Relaxed point defects in SrWO4 (I41/a)

Each is one defect in a periodic cell, named by the atoms that it adds and removes. Nearby atoms may have rearranged, and its site needn't be the most stable one. Unless it was free, the lattice is the bulk crystal's, which may come from another functional.

Bi in place of one Sr atom (BiO112Sr27W28, atomic moments summing to 0.8 μB), loosely relaxed in r2SCAN:
168
Lattice="0 -5.432 -11.9339 -2.716 13.5799 -5.9669 13.5799 -2.716 5.9669" pbc="T T T"
W -0.032 6.824 -16.401
O -0.83 8.136 -15.451
O 0.749 5.556 -15.41
O -1.946 5.545 -14.428
O 3.474 5.519 -14.421
Sr -0.008 4.084 -13.425
Sr 5.418 4.07 -13.427
W 2.706 6.798 -13.431
O 1.436 0.62 -12.451
O 3.984 2.148 -12.443
O 1.434 6.027 -12.436
O 6.843 6.016 -12.445
O -1.413 7.565 -12.422
O 3.985 7.57 -12.443
O 1.581 -2.06 -11.555
O 9.298 4.78 -11.546
O 4.095 -0.541 -11.412
O 1.428 3.316 -11.427
O 6.779 3.263 -11.42
O -1.437 4.845 -11.428
O 3.983 4.858 -11.434
O 1.443 8.744 -11.429
O -1.441 10.285 -11.424
Bi -0.002 -4.066 -10.472
W 2.783 -1.319 -10.467
W 8.088 4.039 -10.467
Sr 5.443 -4.067 -10.432
W 8.158 -1.367 -10.431
Sr 0.012 1.356 -10.438
Sr 5.436 1.36 -10.436
Sr 10.856 1.366 -10.436
W 2.712 4.08 -10.44
Sr 0.004 6.794 -10.437
Sr 5.423 6.787 -10.438
O 3.503 -2.64 -9.482
O 1.947 -0.066 -9.487
O 3.484 2.803 -9.451
O 8.913 2.781 -9.485
O 7.365 5.361 -9.486
O 8.928 -2.647 -9.439
O 7.382 -0.091 -9.442
O 1.943 5.357 -9.446
O -1.943 8.229 -9.445
O 3.486 8.233 -9.446
O 4.641 -5.51 -8.459
O 6.224 8.235 -8.459
O 0.759 -2.674 -8.403
O 6.213 -2.643 -8.433
O 11.641 -2.633 -8.443
O 4.666 -0.081 -8.435
O 10.099 -0.077 -8.442
O 0.769 2.794 -8.443
O 6.203 2.797 -8.441
O -0.77 5.353 -8.443
O 4.657 5.357 -8.443
O 10.098 5.38 -8.396
O 0.772 8.231 -8.445
O -0.77 10.786 -8.445
Sr 2.72 -4.054 -7.464
W 10.866 -1.358 -7.452
Sr 2.711 1.348 -7.466
Sr 8.156 1.365 -7.464
W 0.002 4.075 -7.454
W 5.427 4.074 -7.455
Sr 2.713 6.792 -7.457
Sr 8.143 6.772 -7.467
W 0 9.509 -7.455
W 5.44 9.506 -7.465
W 10.887 -6.809 -7.405
Sr 8.161 -4.079 -7.446
W -0.008 -1.373 -7.438
W 5.441 -1.358 -7.449
W 10.872 4.086 -7.431
O 4.16 -2.124 -6.459
O 9.59 -2.131 -6.461
O 1.278 -0.588 -6.465
O 6.717 -0.585 -6.458
O 12.145 -0.59 -6.463
O 4.149 3.299 -6.468
O 9.59 3.293 -6.458
O 1.281 4.845 -6.465
O 6.707 4.842 -6.466
O -1.277 8.741 -6.462
O 4.159 8.737 -6.478
O 1.279 10.284 -6.468
O 12.203 -6.068 -6.398
O 9.622 -4.862 -5.466
O 6.721 -3.303 -5.455
O 12.15 -3.316 -5.468
O 4.146 0.592 -5.452
O 9.587 0.583 -5.461
O 1.283 2.123 -5.459
O 6.719 2.124 -5.466
O -1.277 6.02 -5.46
O 4.15 6.018 -5.468
O 9.59 6.012 -5.462
O 1.277 7.566 -5.467
O 6.704 7.561 -5.471
O -1.285 11.468 -5.469
W 5.434 -4.067 -4.469
W 10.895 -4.1 -4.466
Sr 8.153 -1.356 -4.47
Sr 2.711 -1.349 -4.466
W 0 1.358 -4.472
W 5.435 1.362 -4.477
W 10.865 1.355 -4.472
Sr 2.721 4.072 -4.476
Sr 8.148 4.067 -4.476
W 0.001 6.796 -4.473
W 5.428 6.791 -4.478
W 10.864 6.789 -4.47
Sr 2.71 9.517 -4.482
Sr 8.139 9.503 -4.473
O 11.693 -5.412 -3.515
O 4.664 -2.786 -3.481
O 10.114 -2.832 -3.475
O 0.757 0.076 -3.478
O 6.186 0.079 -3.475
O 11.635 0.074 -3.484
O 4.67 2.643 -3.491
O 10.094 2.629 -3.478
O 0.774 5.517 -3.486
O 6.201 5.513 -3.49
O -0.769 8.075 -3.485
O 4.655 8.073 -3.494
O 10.088 8.067 -3.484
O 6.193 10.941 -3.489
O 7.385 -2.79 -2.48
O 12.812 -2.826 -2.495
O 8.92 0.071 -2.475
O 1.959 2.631 -2.476
O 7.384 2.629 -2.478
O 3.487 5.519 -2.485
O 8.917 5.495 -2.491
O 1.944 8.092 -2.496
O 7.371 8.065 -2.484
O 3.424 0.08 -2.414
Sr 10.874 -1.364 -1.49
Sr 5.424 -1.349 -1.484
W 8.154 1.354 -1.485
Sr 0.012 4.086 -1.492
Sr 5.445 4.082 -1.49
Sr 10.863 4.075 -1.487
W 2.716 6.811 -1.509
W 8.145 6.777 -1.505
Sr 10.856 9.497 -1.492
W 2.694 1.381 -1.433
O 12.273 -4.843 -0.493
O 9.422 -3.297 -0.499
O 6.876 0.582 -0.495
O 12.303 0.588 -0.497
O 4.025 2.135 -0.507
O 9.436 2.121 -0.497
O 6.88 6.003 -0.504
O 9.429 7.534 -0.515
O 1.373 0.641 -0.43
O 6.857 -2.12 0.503
O 12.297 -2.124 0.506
O 3.958 -0.565 0.499
O 9.437 -0.592 0.514
O 6.887 3.291 0.507
O 9.439 4.833 0.516
W 8.145 -1.359 1.49
Sr 10.872 1.354 1.502
O 7.397 -0.078 2.494
O 12.824 -0.074 2.489
O 11.624 -2.629 3.49
O 10.155 -0.077 3.547

Bi in place of one Sr atom (BiO112Sr27W28, charge +2, atomic moments summing to 0.9 μB), relaxed in r2SCAN:
168
Lattice="0 -5.432 -11.9339 -2.716 13.5799 -5.9669 13.5799 -2.716 5.9669" pbc="T T T"
W -0.04 6.826 -16.411
O -0.873 8.161 -15.48
O 0.74 5.568 -15.415
O -1.937 5.566 -14.466
O 3.473 5.517 -14.42
W 2.712 1.349 -13.414
Sr -0.007 4.081 -13.426
Sr 5.424 4.077 -13.425
W 2.709 6.799 -13.433
O -1.442 7.581 -12.491
O 1.442 0.557 -12.417
O 3.995 2.115 -12.429
O 1.434 6.028 -12.442
O 6.912 6.014 -12.385
O 3.991 7.565 -12.444
O 1.357 -2.241 -11.374
O 3.943 -0.619 -11.43
O 1.438 3.304 -11.44
O 6.917 3.34 -11.433
O 3.995 4.842 -11.433
O -1.443 4.86 -11.442
O 9.508 4.956 -11.376
O 1.446 8.737 -11.427
O -1.437 10.275 -11.45
Bi 0.006 -4.07 -10.442
Sr 5.467 -4.068 -10.429
W 2.687 -1.401 -10.437
W 8.147 -1.349 -10.441
Sr 0.001 1.385 -10.45
Sr 5.431 1.36 -10.433
W 2.715 4.071 -10.444
W 8.176 4.121 -10.44
Sr 0 6.79 -10.446
Sr 5.403 6.791 -10.434
O 8.918 -2.628 -9.451
O 7.38 -0.068 -9.45
O 3.479 2.789 -9.453
O 1.943 5.349 -9.454
O -1.947 8.225 -9.47
O 3.5 -2.626 -9.434
O 1.928 -0.126 -9.447
O 8.934 2.847 -9.449
O 7.369 5.352 -9.439
O 3.491 8.235 -9.439
O 4.637 -5.51 -8.464
O 0.776 -2.712 -8.548
O -0.77 5.349 -8.45
O 10.096 5.439 -8.542
O 0.775 8.226 -8.454
O 6.236 8.234 -8.464
O -0.769 10.782 -8.458
O 6.207 -2.631 -8.437
O 11.632 -2.623 -8.449
O 4.665 -0.073 -8.442
O 10.091 -0.06 -8.447
O 0.769 2.786 -8.444
O 6.197 2.799 -8.446
O 4.659 5.352 -8.445
W 0.002 -1.406 -7.536
W 10.861 -1.343 -7.46
Sr 2.721 1.356 -7.456
Sr 8.139 1.369 -7.458
W 0 4.07 -7.456
W 5.425 4.073 -7.452
W 10.861 4.13 -7.531
Sr 2.714 6.783 -7.45
W 0.005 9.507 -7.463
W 5.446 9.504 -7.464
W 10.913 -6.783 -7.379
Sr 2.749 -4.06 -7.442
Sr 8.157 -4.059 -7.449
W 5.438 -1.349 -7.45
Sr 8.117 6.783 -7.442
O 4.16 -2.12 -6.458
O 9.587 -2.115 -6.466
O 1.27 -0.647 -6.54
O 6.714 -0.576 -6.46
O 12.141 -0.578 -6.469
O 4.146 3.3 -6.464
O 9.588 3.372 -6.541
O 1.277 4.835 -6.465
O 6.705 4.845 -6.463
O -1.278 8.742 -6.477
O 4.168 8.736 -6.475
O 1.28 10.28 -6.472
O 12.223 -6.016 -6.368
O 9.633 -4.86 -5.462
O 6.72 -3.304 -5.453
O 12.135 -3.29 -5.479
O 9.584 0.616 -5.473
O 1.283 2.102 -5.453
O 6.707 2.138 -5.455
O -1.278 6.025 -5.466
O 4.151 6.021 -5.456
O 9.59 6.028 -5.484
O 1.276 7.563 -5.469
O 6.71 7.565 -5.457
O -1.269 11.448 -5.48
O 4.143 0.591 -5.447
W 5.436 -4.068 -4.467
W 10.908 -4.099 -4.474
Sr 2.714 -1.352 -4.476
Sr 8.155 -1.347 -4.476
W -0.007 1.353 -4.465
W 5.428 1.365 -4.468
W 10.867 1.368 -4.478
Sr 2.716 4.069 -4.471
Sr 8.148 4.084 -4.474
W 0 6.793 -4.476
W 5.429 6.793 -4.468
W 10.866 6.793 -4.487
Sr 2.71 9.503 -4.477
Sr 8.145 9.51 -4.475
O 11.75 -5.423 -3.534
O 4.663 -2.788 -3.478
O 10.128 -2.84 -3.48
O 0.761 0.07 -3.477
O 6.184 0.081 -3.472
O 11.632 0.081 -3.488
O 4.651 2.632 -3.467
O 10.094 2.65 -3.494
O 0.773 5.515 -3.484
O 6.202 5.518 -3.475
O -0.766 8.079 -3.489
O 4.656 8.07 -3.477
O 10.093 8.078 -3.504
O 6.212 10.947 -3.471
O 7.396 -2.793 -2.481
O 12.801 -2.834 -2.526
O 8.918 0.079 -2.478
O 7.379 2.639 -2.481
O 3.483 5.506 -2.472
O 8.921 5.534 -2.475
O 1.942 8.061 -2.469
O 7.38 8.083 -2.475
O 3.423 0.084 -2.403
O 1.93 2.629 -2.422
Sr 5.439 -1.359 -1.483
Sr 10.868 -1.351 -1.483
W 8.146 1.359 -1.489
Sr -0.009 4.106 -1.506
Sr 5.436 4.075 -1.489
Sr 10.863 4.073 -1.49
W 8.148 6.808 -1.481
Sr 10.871 9.48 -1.505
W 2.668 1.358 -1.412
O 12.308 -4.857 -0.561
O 9.435 -3.303 -0.502
O 6.867 0.591 -0.496
O 12.305 0.585 -0.494
O 9.424 2.128 -0.499
O 6.865 6.04 -0.498
O 9.42 7.599 -0.487
O 1.355 0.588 -0.406
O 3.95 2.139 -0.448
O 6.87 -2.128 0.512
O 12.299 -2.138 0.512
O 3.953 -0.569 0.5
O 9.435 -0.591 0.519
O 6.864 3.315 0.506
O 9.42 4.854 0.496
W 8.152 -1.361 1.502
Sr 10.864 1.364 1.495
Sr 10.862 6.77 1.484
O 7.4 -0.077 2.501
O 12.812 -0.082 2.498
O 11.648 -2.625 3.544
O 10.156 -0.079 3.565

Bi in place of one Sr atom (BiO40Sr9W10, charge +3), relaxed in HSE06:
60
Lattice="-8.1479 -2.716 5.9669 -8.1479 -2.716 -5.9669 2.716 -8.1479 5.9669" pbc="T T T"
O -6.441 -2.606 -3.628
O -7.383 -5.225 -2.629
W -8.159 -3.939 -1.683
Sr -5.47 -6.718 -1.525
O -9.429 -4.673 -0.699
O -6.89 -3.265 -0.653
O -3.968 -4.874 -0.503
O -6.661 -8.725 -0.289
O -9.313 -7.543 0.484
O -12.406 -6.038 0.484
O -6.887 -5.975 0.459
O -3.882 -2.057 0.512
O -4.179 -7.801 0.634
Sr -10.943 -9.505 1.509
Bi -5.429 -9.504 1.487
W -2.77 -6.905 1.497
W -8.029 -6.845 1.478
W -13.693 -6.732 1.477
Sr -10.78 -4.073 1.509
Sr -5.43 -3.991 1.464
W -2.657 -1.241 1.496
O -7.132 -8.254 2.34
O -8.959 -10.964 2.514
O -12.879 -7.958 2.461
O -1.898 -8.046 2.515
O -8.845 -5.619 2.461
O -3.466 -5.62 2.491
O -7.423 -2.662 2.466
O -1.961 -2.527 2.49
O -6.211 -10.739 3.261
O -4.647 -8.271 3.26
O -6.195 -5.636 3.335
O -10.06 -8.043 3.477
O -11.663 -5.534 3.477
O -11.671 -10.964 3.627
O -0.596 -5.507 3.674
O -4.83 -2.639 3.673
W -5.419 -6.923 4.281
Sr -8.105 -4.144 4.442
Sr -8.217 -9.546 4.498
Sr -2.642 -9.465 4.498
W -10.861 -6.788 4.471
Sr -2.713 -4.074 4.471
W -10.995 -12.233 4.657
W 0.137 -6.777 4.659
O -6.688 -7.598 5.311
O -4.15 -6.189 5.267
O -9.606 -5.987 5.464
O -9.709 -11.457 5.603
O -1.15 -7.553 5.604
O -12.342 -13.004 5.68
O -6.686 -4.887 6.426
O -6.734 -10.228 6.473
O -9.692 -8.805 6.48
O -4.123 -8.782 6.474
O 1.47 -8.494 6.601
Sr -8.146 -6.87 7.432
W -5.429 -9.505 7.452
O -6.152 -8.199 8.431
O -7.337 -10.762 9.595

Bi in place of one Sr atom (BiO40Sr9W10, charge +2, atomic moments summing to 0.9 μB), relaxed in HSE06:
60
Lattice="-8.1479 -2.716 5.9669 -8.1479 -2.716 -5.9669 2.716 -8.1479 5.9669" pbc="T T T"
O -6.342 -2.658 -3.584
O -7.381 -5.27 -2.565
W -8.159 -3.994 -1.603
Sr -5.457 -6.748 -1.51
O -9.433 -4.744 -0.621
O -6.886 -3.288 -0.588
O -3.976 -4.869 -0.5
O -6.746 -8.741 -0.364
O -9.36 -7.554 0.491
O -12.363 -6.041 0.49
O -6.887 -6.001 0.481
O -3.919 -2.085 0.511
O -4.125 -7.709 0.592
O -1.305 -0.447 0.594
Sr -10.913 -9.508 1.503
Bi -5.427 -9.506 1.488
W -2.76 -6.858 1.495
W -8.081 -6.834 1.485
W -13.646 -6.747 1.487
Sr -10.817 -4.075 1.503
Sr -5.433 -4.025 1.477
W -2.671 -1.294 1.496
O -7.23 -8.193 2.393
O -8.934 -10.961 2.497
O -12.853 -7.995 2.472
O -1.924 -8.05 2.499
O -8.877 -5.586 2.466
O -3.473 -5.577 2.49
O -7.411 -2.652 2.474
O -1.96 -2.578 2.49
O -4.662 -8.191 3.342
O -6.196 -10.821 3.351
O -6.199 -5.584 3.4
O -10.072 -8.05 3.483
O -11.66 -5.534 3.482
O -11.65 -10.957 3.573
O -0.664 -5.505 3.605
O -4.765 -2.637 3.603
W -5.426 -6.871 4.353
Sr -8.19 -9.532 4.49
Sr -2.674 -9.482 4.491
W -10.866 -6.792 4.475
Sr -8.125 -4.117 4.456
Sr -2.716 -4.076 4.474
W -10.945 -12.231 4.588
W 0.079 -6.78 4.59
O -4.154 -6.129 5.342
O -6.697 -7.578 5.368
O -9.666 -11.458 5.549
O -1.204 -7.556 5.544
O -9.607 -5.997 5.465
O -12.269 -12.99 5.598
O -6.726 -10.247 6.474
O -9.661 -8.779 6.479
O -4.136 -8.77 6.476
O -6.695 -4.863 6.453
Sr -8.148 -6.837 7.445
W -5.432 -9.507 7.457
O -6.17 -8.21 8.436
O -7.363 -10.767 9.541

Bi in place of one Sr atom (BiO40Sr9W10, atomic moments summing to 0.8 μB), loosely relaxed in HSE06:
60
Lattice="-8.1479 -2.716 5.9669 -8.1479 -2.716 -5.9669 2.716 -8.1479 5.9669" pbc="T T T"
O -6.252 -2.739 -3.516
O -7.392 -5.328 -2.477
Sr -5.434 -6.779 -1.494
W -8.153 -4.083 -1.443
O -9.432 -4.87 -0.476
O -3.984 -4.821 -0.533
O -6.861 -3.332 -0.47
O -6.815 -8.801 -0.436
O -3.811 -7.447 0.332
O -1.595 -0.711 0.35
O -9.397 -7.585 0.509
O -6.872 -6.051 0.507
O -12.334 -6.011 0.511
O -4.105 -2.16 0.537
Bi -5.438 -9.495 1.445
Sr -10.875 -9.52 1.496
W -13.606 -6.76 1.507
W -8.129 -6.826 1.501
W -2.638 -6.754 1.459
Sr -10.856 -4.073 1.497
Sr -5.436 -4.099 1.509
W -2.784 -1.4 1.463
O -8.913 -10.944 2.443
O -1.949 -8.077 2.442
O -7.333 -8.127 2.452
O -12.837 -8.03 2.494
O -8.899 -5.563 2.495
O -3.451 -5.507 2.452
O -1.989 -2.656 2.46
O -7.398 -2.649 2.493
O -11.623 -10.96 3.496
O -10.092 -8.085 3.465
O -11.644 -5.51 3.46
O -6.189 -5.548 3.484
O -6.201 -10.937 3.58
O -4.681 -8.106 3.559
O -0.704 -5.512 3.56
O -4.739 -2.647 3.568
W -10.864 -6.794 4.433
W -10.889 -12.202 4.534
Sr -8.135 -9.514 4.469
Sr -2.732 -9.511 4.47
W -5.428 -6.801 4.507
W 0.018 -6.818 4.527
Sr -8.142 -4.095 4.473
Sr -2.719 -4.081 4.481
O -9.595 -6.048 5.43
O -12.208 -12.932 5.535
O -9.555 -11.461 5.452
O -1.306 -7.563 5.454
O -6.717 -7.54 5.49
O -4.142 -6.024 5.469
O -6.707 -10.276 6.491
O -9.462 -8.707 6.507
O -4.161 -8.747 6.491
O -6.709 -4.82 6.474
W -5.433 -9.513 7.476
Sr -8.142 -6.769 7.477
O -6.186 -8.23 8.462
O -7.393 -10.781 9.465

Bi in place of one Sr atom (BiO40Sr9W10, charge -1), loosely relaxed in HSE06:
60
Lattice="-8.1479 -2.716 5.9669 -8.1479 -2.716 -5.9669 2.716 -8.1479 5.9669" pbc="T T T"
O -6.263 -2.793 -3.481
O -7.352 -5.479 -2.389
O -9.078 -3.285 -2.007
Sr -5.371 -6.877 -1.441
W -8.002 -4.359 -1.163
O -6.98 -8.729 -0.535
O -3.925 -4.822 -0.527
O -6.764 -3.259 -0.467
O -9.327 -5.188 -0.116
O -3.647 -7.456 0.269
O -6.944 -5.779 0.317
O -1.49 -0.628 0.435
O -9.526 -7.678 0.493
O -12.322 -6.019 0.528
O -4.048 -2.103 0.497
W -8.348 -6.561 1.27
Sr -10.867 -9.534 1.503
W -13.607 -6.763 1.521
W -2.575 -6.741 1.453
Sr -10.925 -4.052 1.523
Sr -5.37 -4.062 1.491
W -2.727 -1.387 1.459
Bi -5.756 -9.257 1.693
O -7.277 -7.703 2.155
O -3.494 -5.525 2.407
O -1.995 -2.719 2.396
O -8.889 -10.961 2.456
O -12.839 -8.051 2.499
O -1.953 -8.083 2.469
O -9.006 -5.504 2.548
O -7.365 -2.657 2.484
O -11.611 -10.985 3.452
O -10.056 -8.1 3.488
O -4.768 -8.073 3.49
O -11.673 -5.528 3.459
O -0.849 -5.548 3.454
O -6.164 -5.415 3.533
O -4.657 -2.644 3.495
Sr -8.042 -9.575 4.429
Sr -2.768 -9.523 4.446
W -10.831 -6.785 4.42
W -10.818 -12.213 4.486
W -0.08 -6.815 4.454
W -5.455 -6.739 4.48
Sr -2.765 -4.091 4.464
Sr -8.134 -4.02 4.505
O -9.458 -11.491 5.407
O -1.346 -7.608 5.427
O -6.756 -7.506 5.421
O -9.588 -6.005 5.427
O -12.077 -12.987 5.458
O -4.135 -6.047 5.453
O -6.701 -10.291 6.528
O -9.361 -8.715 6.531
O -4.196 -8.723 6.47
O -6.699 -4.847 6.48
W -5.424 -9.516 7.491
Sr -8.122 -6.754 7.472
O -6.2 -8.24 8.469
O -7.402 -10.783 9.452

Bi in place of one Sr atom (BiO40Sr9W10, charge -2, atomic moments summing to 0.8 μB), relaxed in HSE06:
60
Lattice="-8.1479 -2.716 5.9669 -8.1479 -2.716 -5.9669 2.716 -8.1479 5.9669" pbc="T T T"
O -6.172 -2.839 -3.483
O -7.364 -5.455 -2.398
O -9.028 -3.076 -2.288
Sr -5.42 -6.881 -1.433
W -8.112 -4.23 -1.337
O -14.293 -5.018 -0.986
O -7.085 -8.696 -0.52
O -3.962 -4.877 -0.472
O -6.85 -3.283 -0.477
O -9.362 -5.031 -0.308
O -4.015 -2.225 0.419
O -3.89 -7.577 0.46
O -6.885 -5.944 0.453
O -9.505 -7.571 0.553
O -12.183 -6.046 0.592
Bi -5.558 -9.906 1.183
W -8.244 -6.638 1.433
Sr -10.877 -9.452 1.509
W -13.515 -6.808 1.508
W -2.682 -6.782 1.473
Sr -5.431 -4.12 1.461
Sr -10.888 -4.044 1.508
W -2.954 -1.542 1.703
O -3.503 -5.522 2.443
O -1.852 -2.789 2.408
O -7.356 -2.635 2.428
O -12.835 -8.12 2.512
O -1.919 -8.065 2.471
O -8.947 -5.348 2.457
O -7.51 -7.762 2.552
O -9.18 -11 2.678
O -4.305 -2.526 3.099
O -0.848 -5.53 3.394
O -11.701 -10.856 3.455
O -10.114 -8.023 3.527
O -11.664 -5.528 3.505
O -6.158 -5.378 3.537
O -4.627 -7.942 3.555
W -10.537 -12.047 4.146
Sr -2.79 -9.511 4.44
Sr -8.01 -9.44 4.379
W -0.14 -6.802 4.432
W -10.862 -6.756 4.521
W -5.432 -6.698 4.504
Sr -2.713 -4.099 4.462
Sr -8.068 -3.944 4.534
O -9.412 -11.406 5.381
O -1.456 -7.524 5.395
O -9.544 -5.972 5.434
O -6.699 -7.522 5.468
O -4.167 -5.945 5.522
O -6.695 -10.268 6.471
O -9.545 -8.733 6.456
O -4.159 -8.701 6.474
O -6.672 -4.827 6.491
O 0.903 -8.613 6.791
Sr -8.116 -6.77 7.444
W -5.421 -9.496 7.452
O -6.224 -8.257 8.452
O -7.396 -10.798 9.515

Bi in place of one Sr atom (BiO40Sr9W10, charge -3, atomic moments summing to 1.7 μB), loosely relaxed in HSE06:
60
Lattice="-8.1479 -2.716 5.9669 -8.1479 -2.716 -5.9669 2.716 -8.1479 5.9669" pbc="T T T"
O -6.07 -2.955 -3.393
O -7.341 -5.545 -2.352
O -9.052 -3.231 -2.201
Sr -5.395 -6.94 -1.4
W -8.066 -4.326 -1.266
O -14.275 -4.982 -0.931
O -7.226 -8.61 -0.647
O -3.98 -4.856 -0.495
O -6.847 -3.286 -0.457
O -9.347 -5.097 -0.229
O -6.899 -5.896 0.437
O -3.816 -7.501 0.468
O -4.128 -2.163 0.457
O -9.548 -7.558 0.597
O -12.172 -6.037 0.598
O -1.699 -0.611 0.559
Bi -5.714 -9.864 1.304
W -8.287 -6.573 1.42
Sr -10.842 -9.49 1.5
W -13.483 -6.854 1.501
W -2.639 -6.738 1.523
Sr -5.405 -4.074 1.466
Sr -10.91 -4.036 1.498
W -2.884 -1.555 1.68
O -3.516 -5.472 2.44
O -1.805 -2.825 2.397
O -12.803 -8.172 2.495
O -1.914 -8.073 2.502
O -8.967 -5.291 2.466
O -7.356 -2.614 2.454
O -9.139 -10.968 2.598
O -7.548 -7.659 2.566
O -4.302 -2.544 3.132
O -0.949 -5.569 3.28
O -11.679 -10.876 3.436
O -10.116 -8.057 3.522
O -11.617 -5.514 3.503
O -4.621 -7.862 3.571
O -6.166 -5.329 3.576
W -10.515 -12.063 4.142
Sr -7.943 -9.471 4.283
W -0.205 -6.817 4.339
Sr -2.782 -9.539 4.472
W -10.853 -6.774 4.504
W -5.45 -6.649 4.537
Sr -2.707 -4.082 4.454
Sr -8.146 -3.868 4.629
O -9.35 -11.406 5.331
O -1.506 -7.508 5.344
O -9.536 -6.02 5.433
O -6.715 -7.523 5.458
O -4.194 -5.897 5.577
O -6.697 -10.266 6.475
O -9.51 -8.739 6.47
O -4.191 -8.692 6.464
O -6.68 -4.836 6.492
Sr -8.11 -6.77 7.433
W -5.431 -9.493 7.46
O -6.231 -8.246 8.454
O -7.394 -10.783 9.445

Ti in place of one Sr atom (O40Sr9TiW10, atomic moments summing to 1.8 μB), loosely relaxed in r2SCAN:
60
Lattice="-8.1479 -2.716 5.9669 -8.1479 -2.716 -5.9669 2.716 -8.1479 5.9669" pbc="T T T"
O -6.276 -2.68 -3.556
O -7.365 -5.3 -2.581
W -8.175 -4.001 -1.647
Sr -5.483 -6.794 -1.467
O -9.48 -4.731 -0.657
O -6.921 -3.269 -0.599
O -3.995 -4.88 -0.506
O -6.726 -8.802 -0.243
O -1.499 -0.57 0.419
O -9.389 -7.572 0.539
O -4.074 -7.649 0.543
O -12.333 -6.048 0.501
O -6.891 -5.985 0.491
O -4.017 -2.147 0.506
W -2.731 -6.838 1.448
Sr -10.922 -9.517 1.502
Ti -5.25 -9.396 1.474
W -13.634 -6.75 1.515
W -8.104 -6.799 1.524
Sr -10.821 -4.061 1.503
Sr -5.451 -4.041 1.465
W -2.731 -1.339 1.46
O -8.958 -10.954 2.471
O -12.829 -8.004 2.515
O -7.281 -8.041 2.524
O -1.899 -8.04 2.469
O -8.909 -5.512 2.48
O -3.433 -5.537 2.46
O -7.417 -2.663 2.469
O -1.949 -2.62 2.451
O -6.169 -10.855 3.284
O -4.677 -8.174 3.289
O -6.192 -5.526 3.411
O -10.091 -8.073 3.463
O -11.643 -5.511 3.489
O -11.659 -10.972 3.56
O -4.764 -2.673 3.612
O -0.558 -5.461 3.703
W -5.426 -6.873 4.313
Sr -8.145 -9.536 4.418
Sr -2.705 -9.477 4.445
W -10.875 -6.809 4.463
Sr -8.128 -4.085 4.501
Sr -2.696 -4.089 4.475
W -10.929 -12.234 4.597
W 0.111 -6.797 4.686
O -4.122 -6.159 5.304
O -6.672 -7.588 5.38
O -9.634 -11.441 5.544
O -1.272 -7.565 5.535
O -9.59 -6.05 5.451
O -12.237 -12.95 5.627
O -9.615 -8.758 6.427
O -6.751 -10.233 6.474
O -4.119 -8.79 6.463
O -6.701 -4.871 6.473
W -5.43 -9.508 7.445
Sr -8.139 -6.838 7.443
O -6.135 -8.176 8.41
O -7.334 -10.729 9.544

Ti in place of one Sr atom (O40Sr9TiW10, charge -2, atomic moments summing to 3.5 μB), loosely relaxed in r2SCAN:
60
Lattice="-8.1479 -2.716 5.9669 -8.1479 -2.716 -5.9669 2.716 -8.1479 5.9669" pbc="T T T"
O -6.127 -2.738 -3.448
O -7.348 -5.385 -2.464
W -8.128 -4.099 -1.495
Sr -5.429 -6.839 -1.444
O -6.931 -8.724 -0.533
O -9.479 -4.803 -0.546
O -4.035 -4.838 -0.507
O -6.873 -3.297 -0.492
O -3.874 -7.549 0.439
O -9.461 -7.538 0.495
O -12.332 -5.954 0.45
O -6.892 -5.981 0.463
O -4.115 -2.156 0.582
O -1.182 -0.606 0.642
W -13.608 -6.797 1.411
Ti -5.128 -10.419 1.51
Sr -10.862 -9.515 1.512
W -8.158 -6.774 1.468
W -2.675 -6.777 1.493
Sr -10.886 -4.076 1.486
Sr -5.432 -4.049 1.52
W -2.716 -1.354 1.467
O -8.903 -10.803 2.362
O -3.502 -5.494 2.434
O -1.931 -2.751 2.387
O -12.885 -8.081 2.463
O -1.915 -8.057 2.508
O -7.428 -8.011 2.494
O -8.935 -5.485 2.454
O -7.425 -2.656 2.479
O -6.069 -10.95 3.399
O -0.816 -5.518 3.445
O -10.138 -8.068 3.497
O -11.643 -5.494 3.485
O -6.214 -5.515 3.48
O -11.672 -10.979 3.557
O -4.662 -7.995 3.57
O -4.785 -2.677 3.62
Sr -8.121 -9.525 4.389
W -0.022 -6.791 4.435
Sr -2.734 -4.036 4.42
Sr -2.732 -9.487 4.511
W -10.901 -6.781 4.479
W -5.452 -6.744 4.549
Sr -8.153 -4.083 4.489
W -10.907 -12.216 4.622
O -9.608 -6.005 5.442
O -9.529 -11.41 5.463
O -6.718 -7.638 5.479
O -1.266 -7.575 5.455
O -4.096 -5.997 5.477
O -12.211 -12.954 5.681
O -6.582 -5.034 6.267
O -6.718 -10.294 6.446
O -9.542 -8.718 6.468
O -4.171 -8.729 6.515
Sr -8.152 -6.767 7.43
W -5.466 -9.516 7.464
O -6.247 -8.256 8.47
O -7.365 -10.805 9.449
